Relaxed structures: F-43m InAs(110) on Pnma BaCu2Se2(001)

3 cells of InAs(110) on 2 of BaCu2Se2(001), with [1-10] along [010]; the film is strained by +4.2% and −3.0% in the plane and −1.0% along its normal. The learned potential PET-MAD placed the film on the substrate, for up to three pairs of terminations. DFT then relaxed up to 6 Å on each side of the interface, with the rest of the substrate held and the rest of the film rigid, and the same atoms of each slab alone.

The interface (33 As, 20 Ba, 40 Cu, 33 In and 40 Se atoms), relaxed in r2SCAN+rVV10:
166
Lattice="4.1754 0 0 0 19.0213 0 0 0 64" pbc="T T F"
Se 3.129 9.407 7.494
Se 3.129 18.917 7.494
Ba 1.041 2.258 7.72
Ba 1.041 11.768 7.72
Ba 1.041 7.338 8.99
Ba 1.041 16.849 8.99
Se 3.132 4.642 9.076
Se 3.132 14.152 9.076
Cu 3.133 0.481 9.827
Cu 3.133 9.992 9.827
Cu 1.044 4.056 10.484
Cu 1.044 13.567 10.484
Se 1.045 1.542 10.645
Se 1.045 11.053 10.645
Cu 3.132 5.466 11.43
Se 3.132 7.985 11.384
Cu 3.132 14.977 11.43
Se 3.132 17.495 11.384
Cu 1.047 8.923 12.223
Cu 1.047 18.434 12.223
Se 1.044 4.961 12.805
Se 1.044 14.472 12.805
Ba 3.131 2.296 12.889
Ba 3.131 11.807 12.889
Se 1.044 0.206 14.537
Ba 3.131 7.051 14.452
Se 1.044 9.717 14.537
Ba 3.131 16.562 14.452
Cu 1.044 4.232 15.162
Cu 1.044 13.743 15.162
Cu 3.131 0.739 15.893
Se 3.131 3.241 15.938
Cu 3.131 10.25 15.893
Se 3.131 12.752 15.938
Se 1.044 6.269 16.779
Cu 1.044 8.771 16.825
Se 1.044 15.78 16.779
Cu 1.044 18.282 16.825
Cu 3.131 5.279 17.556
Cu 3.131 14.789 17.556
Se 3.131 9.305 18.181
Se 3.131 18.815 18.181
Ba 1.044 2.459 18.265
Ba 1.044 11.97 18.265
Ba 1.044 7.215 19.828
Ba 1.044 16.725 19.828
Se 3.131 4.549 19.913
Se 3.131 14.06 19.913
Cu 3.131 0.523 20.537
Cu 3.131 10.034 20.537
Se 1.044 1.514 21.314
Cu 1.044 4.016 21.269
Se 1.044 11.025 21.314
Cu 1.044 13.527 21.269
Cu 3.131 5.495 22.201
Se 3.131 7.997 22.155
Cu 3.131 15.005 22.201
Se 3.131 17.507 22.155
Cu 1.044 8.987 22.932
Cu 1.044 18.498 22.932
Ba 3.131 2.296 23.641
Se 1.044 4.961 23.556
Ba 3.131 11.807 23.641
Se 1.044 14.472 23.556
Ba 3.131 7.051 25.204
Ba 3.131 16.562 25.204
Se 1.044 0.206 25.288
Se 1.044 9.717 25.288
Cu 1.044 4.232 25.913
Cu 1.044 13.743 25.913
Cu 3.131 0.739 26.644
Cu 3.131 10.25 26.644
Se 3.131 3.241 26.69
Se 3.131 12.752 26.69
Se 1.044 6.269 27.531
Se 1.044 15.78 27.531
Cu 1.044 8.771 27.576
Cu 1.044 18.282 27.576
Cu 3.131 5.279 28.308
Cu 3.131 14.789 28.308
Se 3.128 9.27 28.885
Ba 1.04 2.423 29.003
Ba 1.039 11.996 28.999
Se 3.121 18.859 29.025
Ba 1.045 7.24 30.537
Se 3.148 4.535 30.647
Se 3.112 14.12 30.584
Ba 1.031 16.725 30.664
Cu 3.122 9.952 31.221
Cu 3.096 0.869 31.341
Cu 1.046 3.868 31.912
Cu 1.023 13.502 31.883
Se 1.028 11.014 32.028
Se 1.007 1.475 32.288
Cu 3.115 12.158 32.614
Cu 3.039 5.286 32.828
Se 3.137 8.088 32.896
Cu 1.044 9.039 33.476
Se 0.976 15.272 33.468
Cu 3.066 16.279 33.772
As 3.018 18.281 34.893
In 0.929 0.762 35.045
As 3.03 12.134 35.001
As 2.815 5.45 35.094
In 0.724 7.018 35.323
In 0.942 13.581 35.536
In 2.973 10.508 37.041
As 0.847 2.408 37.133
In 2.929 3.963 37.246
As 0.875 8.891 37.152
In 2.995 16.901 37.166
As 0.907 15.341 37.426
In 0.859 0.934 39.337
As 2.959 5.668 39.282
In 0.872 7.291 39.306
As 2.952 11.986 39.278
As 2.95 18.391 39.346
In 0.866 13.597 39.38
As 0.865 2.522 41.449
In 2.953 4.126 41.449
As 0.865 8.862 41.449
In 2.953 10.467 41.449
As 0.865 15.202 41.449
In 2.953 16.807 41.449
In 0.866 0.956 43.579
As 2.952 5.692 43.579
In 0.866 7.296 43.579
As 2.952 12.032 43.579
In 0.866 13.637 43.579
As 2.952 18.373 43.579
As 0.865 2.522 45.709
In 2.953 4.126 45.709
As 0.865 8.862 45.709
In 2.953 10.467 45.709
As 0.865 15.202 45.709
In 2.953 16.807 45.709
In 0.866 0.956 47.839
As 2.952 5.692 47.839
In 0.866 7.296 47.839
As 2.952 12.032 47.839
In 0.866 13.637 47.839
As 2.952 18.373 47.839
As 0.865 2.522 49.969
In 2.953 4.126 49.969
As 0.865 8.862 49.969
In 2.953 10.467 49.969
As 0.865 15.202 49.969
In 2.953 16.807 49.969
In 0.869 0.937 52.062
As 2.957 5.662 52.12
In 0.869 7.277 52.062
As 2.957 12.003 52.12
In 0.869 13.618 52.062
As 2.957 18.343 52.12
As 0.869 2.532 54.193
As 0.869 8.872 54.193
As 0.869 15.213 54.193
In 2.958 4.135 54.313
In 2.958 10.475 54.313
In 2.958 16.816 54.313
In 0.866 0.515 55.834
In 0.866 6.855 55.834
In 0.866 13.196 55.834
As 2.954 5.516 56.585
As 2.954 11.856 56.585
As 2.954 18.197 56.585

The strained slab of F-43m InAs(110) alone (33 As and 33 In atoms), relaxed in r2SCAN+rVV10:
66
Lattice="4.1754 0 0 0 19.0213 0 0 0 35.84" pbc="T T F"
As 2.938 5.506 7.044
As 2.938 11.847 7.044
As 2.938 18.187 7.044
In 0.85 0.505 7.795
In 0.85 6.845 7.795
In 0.85 13.186 7.795
In 2.941 4.125 9.316
In 2.941 10.466 9.316
In 2.941 16.806 9.316
As 0.852 2.522 9.436
As 0.852 8.863 9.436
As 0.852 15.203 9.436
As 2.939 5.652 11.509
As 2.939 11.993 11.509
As 2.939 18.333 11.509
In 0.852 0.927 11.567
In 0.852 7.267 11.567
In 0.852 13.608 11.567
As 0.848 2.512 13.659
In 2.936 4.116 13.66
As 0.848 8.852 13.659
In 2.936 10.457 13.66
As 0.848 15.192 13.659
In 2.936 16.797 13.66
In 0.849 0.946 15.79
As 2.936 5.682 15.79
In 0.849 7.287 15.79
As 2.936 12.022 15.79
In 0.849 13.627 15.79
As 2.936 18.363 15.79
As 0.848 2.512 17.92
In 2.936 4.116 17.92
As 0.848 8.852 17.92
In 2.936 10.457 17.92
As 0.848 15.192 17.92
In 2.936 16.797 17.92
In 0.849 0.946 20.05
As 2.936 5.682 20.05
In 0.849 7.287 20.05
As 2.936 12.022 20.05
In 0.849 13.627 20.05
As 2.936 18.363 20.05
As 0.848 2.512 22.18
In 2.936 4.116 22.181
As 0.848 8.852 22.18
In 2.936 10.457 22.181
As 0.848 15.192 22.18
In 2.936 16.797 22.181
In 0.852 0.927 24.273
As 2.94 5.652 24.331
In 0.852 7.267 24.273
As 2.94 11.993 24.331
In 0.852 13.608 24.273
As 2.94 18.333 24.331
As 0.852 2.522 26.404
As 0.852 8.862 26.404
As 0.852 15.203 26.404
In 2.941 4.125 26.524
In 2.941 10.466 26.524
In 2.941 16.806 26.524
In 0.849 0.505 28.045
In 0.849 6.845 28.045
In 0.849 13.186 28.045
As 2.937 5.506 28.796
As 2.937 11.846 28.796
As 2.937 18.187 28.796

The interface (33 As, 20 Ba, 40 Cu, 33 In and 40 Se atoms), relaxed in r2SCAN+rVV10:
166
Lattice="4.1754 0 0 0 19.0213 0 0 0 64" pbc="T T F"
Se 1.049 6.055 7.277
Se 1.049 15.566 7.277
Cu 1.041 8.428 7.771
Cu 1.041 17.939 7.771
Cu 3.136 5.602 8.244
Cu 3.136 15.113 8.244
Se 3.13 -0.001 8.527
Se 3.13 9.509 8.527
Ba 1.042 2.58 8.778
Ba 1.042 12.091 8.778
Se 3.135 4.534 10.47
Ba 1.044 7.178 10.452
Se 3.135 14.045 10.47
Ba 1.044 16.689 10.452
Cu 3.132 0.508 10.918
Cu 3.132 10.018 10.918
Se 1.044 1.477 11.795
Cu 1.046 3.968 11.805
Se 1.044 10.987 11.795
Cu 1.046 13.478 11.805
Cu 3.131 5.495 12.718
Se 3.131 7.997 12.673
Cu 3.131 15.005 12.718
Se 3.131 17.507 12.673
Cu 1.044 8.987 13.45
Cu 1.044 18.498 13.45
Se 1.044 4.961 14.074
Se 1.044 14.472 14.074
Ba 3.131 2.296 14.159
Ba 3.131 11.807 14.159
Ba 3.131 7.051 15.722
Ba 3.131 16.562 15.722
Se 1.044 0.206 15.806
Se 1.044 9.717 15.806
Cu 1.044 4.232 16.431
Cu 1.044 13.743 16.431
Cu 3.131 0.739 17.162
Se 3.131 3.241 17.208
Cu 3.131 10.25 17.162
Se 3.131 12.752 17.208
Se 1.044 6.269 18.048
Se 1.044 15.78 18.048
Cu 1.044 8.771 18.094
Cu 1.044 18.282 18.094
Cu 3.131 5.279 18.825
Cu 3.131 14.789 18.825
Se 3.131 9.305 19.45
Se 3.131 18.815 19.45
Ba 1.044 2.459 19.535
Ba 1.044 11.97 19.535
Ba 1.044 7.215 21.098
Ba 1.044 16.725 21.098
Se 3.131 4.549 21.182
Se 3.131 14.06 21.182
Cu 3.131 0.523 21.807
Cu 3.131 10.034 21.807
Cu 1.044 4.016 22.538
Cu 1.044 13.527 22.538
Se 1.044 1.514 22.584
Se 1.044 11.025 22.584
Se 3.131 7.997 23.424
Se 3.131 17.507 23.424
Cu 3.131 5.495 23.47
Cu 3.131 15.005 23.47
Cu 1.044 8.987 24.201
Cu 1.044 18.498 24.201
Se 1.044 4.961 24.826
Se 1.044 14.472 24.826
Ba 3.131 2.296 24.91
Ba 3.131 11.807 24.91
Ba 3.131 7.051 26.473
Ba 3.131 16.562 26.473
Se 1.044 0.206 26.558
Se 1.044 9.717 26.558
Cu 1.044 4.232 27.183
Cu 1.044 13.743 27.183
Cu 3.131 0.739 27.914
Cu 3.131 10.25 27.914
Se 3.131 3.241 27.959
Se 3.131 12.752 27.959
Se 1.018 15.781 28.749
Cu 1.025 18.283 28.835
Se 1.046 6.257 28.931
Cu 1.08 8.766 28.86
Cu 3.097 14.791 29.555
Cu 3.132 5.254 29.711
Se 3.105 18.866 30.136
Se 3.2 9.324 30.237
Ba 1.052 12.073 30.223
Ba 1.035 2.376 30.289
Se 3.043 14.09 31.846
Ba 0.859 16.629 31.776
Ba 1.167 7.414 31.977
Se 3.132 4.617 32.145
Cu 3.269 10.405 32.442
Cu 0.945 13.595 33.143
Cu 1.076 3.992 33.251
Se 1.186 11.149 33.285
Se 2.835 18.277 33.637
Cu 0.751 0.229 34.039
As 0.512 2.332 34.971
As 0.03 8.212 35.058
As 0.673 14.836 35.13
In 2.115 9.81 35.421
In 2.756 16.358 35.49
In 2.608 3.738 35.591
In 0.474 13.284 37.234
In 0.585 0.676 37.305
As 2.53 11.653 37.292
In 0.264 7.024 37.35
As 2.378 5.438 37.503
As 2.666 18.11 37.452
As 0.435 14.846 39.435
As 0.42 2.205 39.467
In 2.496 3.786 39.547
As 0.436 8.566 39.493
In 2.529 10.179 39.477
In 2.529 16.464 39.53
In 0.427 0.654 41.621
As 2.514 5.39 41.621
In 0.427 6.995 41.621
As 2.514 11.731 41.621
In 0.427 13.335 41.621
As 2.514 18.071 41.621
As 0.426 2.22 43.751
In 2.515 3.825 43.751
As 0.426 8.56 43.751
In 2.515 10.165 43.751
As 0.426 14.901 43.751
In 2.515 16.506 43.751
In 0.427 0.654 45.881
As 2.514 5.39 45.881
In 0.427 6.995 45.881
As 2.514 11.731 45.881
In 0.427 13.335 45.881
As 2.514 18.071 45.881
As 0.426 2.22 48.011
In 2.515 3.825 48.011
As 0.426 8.56 48.011
In 2.515 10.165 48.011
As 0.426 14.901 48.011
In 2.515 16.506 48.011
In 0.427 0.654 50.142
As 2.514 5.39 50.142
In 0.427 6.995 50.142
As 2.514 11.731 50.142
In 0.427 13.335 50.142
As 2.514 18.071 50.142
In 2.518 3.806 52.234
In 2.518 10.146 52.234
In 2.518 16.486 52.234
As 0.431 2.191 52.292
As 0.431 8.531 52.292
As 0.431 14.871 52.292
As 2.519 5.401 54.365
As 2.519 11.741 54.365
As 2.519 18.081 54.365
In 0.432 0.663 54.485
In 0.432 7.004 54.485
In 0.432 13.344 54.485
In 2.516 3.383 56.006
In 2.516 9.724 56.006
In 2.516 16.064 56.006
As 0.428 2.044 56.757
As 0.428 8.384 56.757
As 0.428 14.725 56.757

The interface (33 As, 20 Ba, 40 Cu, 33 In and 40 Se atoms), relaxed in r2SCAN+rVV10:
166
Lattice="4.1754 0 0 0 19.0213 0 0 0 64" pbc="T T F"
Se 3.151 3.125 6.951
Se 3.151 12.636 6.951
Cu 1.068 4.253 7.137
Cu 1.068 13.764 7.137
Cu 3.134 1.033 7.776
Cu 3.134 10.544 7.776
Se 1.038 6.386 8.136
Se 1.038 15.896 8.136
Cu 1.047 8.759 8.566
Cu 1.047 18.27 8.566
Cu 3.126 5.445 8.824
Cu 3.126 14.955 8.824
Se 3.133 9.28 9.657
Se 3.133 18.791 9.657
Ba 1.046 2.587 9.761
Ba 1.046 12.098 9.761
Se 3.132 4.588 11.321
Ba 1.043 7.135 11.309
Se 3.132 14.099 11.321
Ba 1.043 16.646 11.309
Cu 3.131 0.523 11.979
Cu 3.131 10.034 11.979
Cu 1.044 4.016 12.71
Cu 1.044 13.527 12.71
Se 1.044 1.514 12.755
Se 1.044 11.025 12.755
Cu 3.131 5.495 13.642
Se 3.131 7.997 13.596
Cu 3.131 15.005 13.642
Se 3.131 17.507 13.596
Cu 1.044 8.987 14.373
Cu 1.044 18.498 14.373
Se 1.044 4.961 14.998
Se 1.044 14.472 14.998
Ba 3.131 2.296 15.082
Ba 3.131 11.807 15.082
Ba 3.131 7.051 16.645
Ba 3.131 16.562 16.645
Se 1.044 0.206 16.73
Se 1.044 9.717 16.73
Cu 1.044 4.232 17.354
Cu 1.044 13.743 17.354
Cu 3.131 0.739 18.086
Se 3.131 3.241 18.131
Cu 3.131 10.25 18.086
Se 3.131 12.752 18.131
Se 1.044 6.269 18.972
Cu 1.044 8.771 19.018
Se 1.044 15.78 18.972
Cu 1.044 18.282 19.018
Cu 3.131 5.279 19.749
Cu 3.131 14.789 19.749
Se 3.131 9.305 20.373
Se 3.131 18.815 20.373
Ba 1.044 2.459 20.458
Ba 1.044 11.97 20.458
Ba 1.044 7.215 22.021
Ba 1.044 16.725 22.021
Se 3.131 4.549 22.106
Se 3.131 14.06 22.106
Cu 3.131 0.523 22.73
Cu 3.131 10.034 22.73
Se 1.044 1.514 23.507
Cu 1.044 4.016 23.462
Se 1.044 11.025 23.507
Cu 1.044 13.527 23.462
Se 3.131 7.997 24.348
Se 3.131 17.507 24.348
Cu 3.131 5.495 24.393
Cu 3.131 15.005 24.393
Cu 1.044 8.987 25.125
Cu 1.044 18.498 25.125
Se 1.044 4.961 25.749
Se 1.044 14.472 25.749
Ba 3.131 2.296 25.834
Ba 3.131 11.807 25.834
Ba 3.137 7.089 27.374
Ba 3.135 16.613 27.358
Se 1.046 0.261 27.476
Se 1.047 9.733 27.461
Cu 1.045 4.203 28.139
Cu 1.047 13.714 28.102
Se 3.135 12.707 28.85
Cu 3.135 0.715 28.913
Cu 3.136 10.213 28.862
Se 3.134 3.219 28.971
Se 1.049 15.821 29.569
Se 1.053 6.334 29.681
Cu 1.049 8.852 29.762
Cu 1.048 18.374 29.777
Cu 3.142 5.296 30.379
Cu 3.138 14.732 30.382
Se 3.137 9.396 31.166
Se 3.136 18.89 31.209
Ba 1.05 12.078 31.284
Ba 1.049 2.551 31.463
Ba 1.049 16.504 32.522
Ba 1.046 7.275 32.652
Se 3.14 14.097 32.694
Se 3.136 4.851 32.823
As 1.098 2.584 35.273
As 1.119 9.329 35.323
In 3.186 4.138 35.466
As 1.103 15.625 35.588
In 3.206 10.694 35.983
In 3.191 16.973 36.326
As 3.2 6.082 37.426
In 1.113 7.714 37.51
In 1.1 1.553 37.647
In 1.112 14.125 37.725
As 3.2 12.541 37.783
As 3.189 18.994 37.885
In 3.201 4.684 39.734
As 1.114 9.262 39.73
As 1.113 3.07 39.817
As 1.114 15.687 39.848
In 3.202 10.875 39.875
In 3.202 17.286 39.884
In 1.115 1.451 41.944
As 3.202 6.187 41.944
In 1.115 7.792 41.944
As 3.202 12.527 41.944
In 1.115 14.132 41.944
As 3.202 18.868 41.944
As 1.114 3.017 44.074
In 3.202 4.621 44.074
As 1.114 9.357 44.074
In 3.202 10.962 44.074
As 1.114 15.697 44.074
In 3.202 17.302 44.074
In 1.115 1.451 46.204
As 3.202 6.187 46.204
In 1.115 7.792 46.204
As 3.202 12.527 46.204
In 1.115 14.132 46.204
As 3.202 18.868 46.204
As 1.114 3.017 48.334
In 3.202 4.621 48.335
As 1.114 9.357 48.334
In 3.202 10.962 48.335
As 1.114 15.697 48.334
In 3.202 17.302 48.335
In 1.115 1.451 50.465
As 3.202 6.187 50.465
In 1.115 7.792 50.465
As 3.202 12.527 50.465
In 1.115 14.132 50.465
As 3.202 18.868 50.465
As 1.118 2.987 52.615
In 3.206 4.602 52.557
As 1.118 9.328 52.615
In 3.206 10.943 52.557
As 1.118 15.668 52.615
In 3.206 17.283 52.557
As 3.206 6.197 54.688
As 3.206 12.538 54.688
As 3.206 18.878 54.688
In 1.12 1.46 54.808
In 1.12 7.8 54.808
In 1.12 14.141 54.808
In 3.203 4.18 56.329
In 3.203 10.521 56.329
In 3.203 16.861 56.329
As 1.116 2.841 57.08
As 1.116 9.181 57.08
As 1.116 15.521 57.08
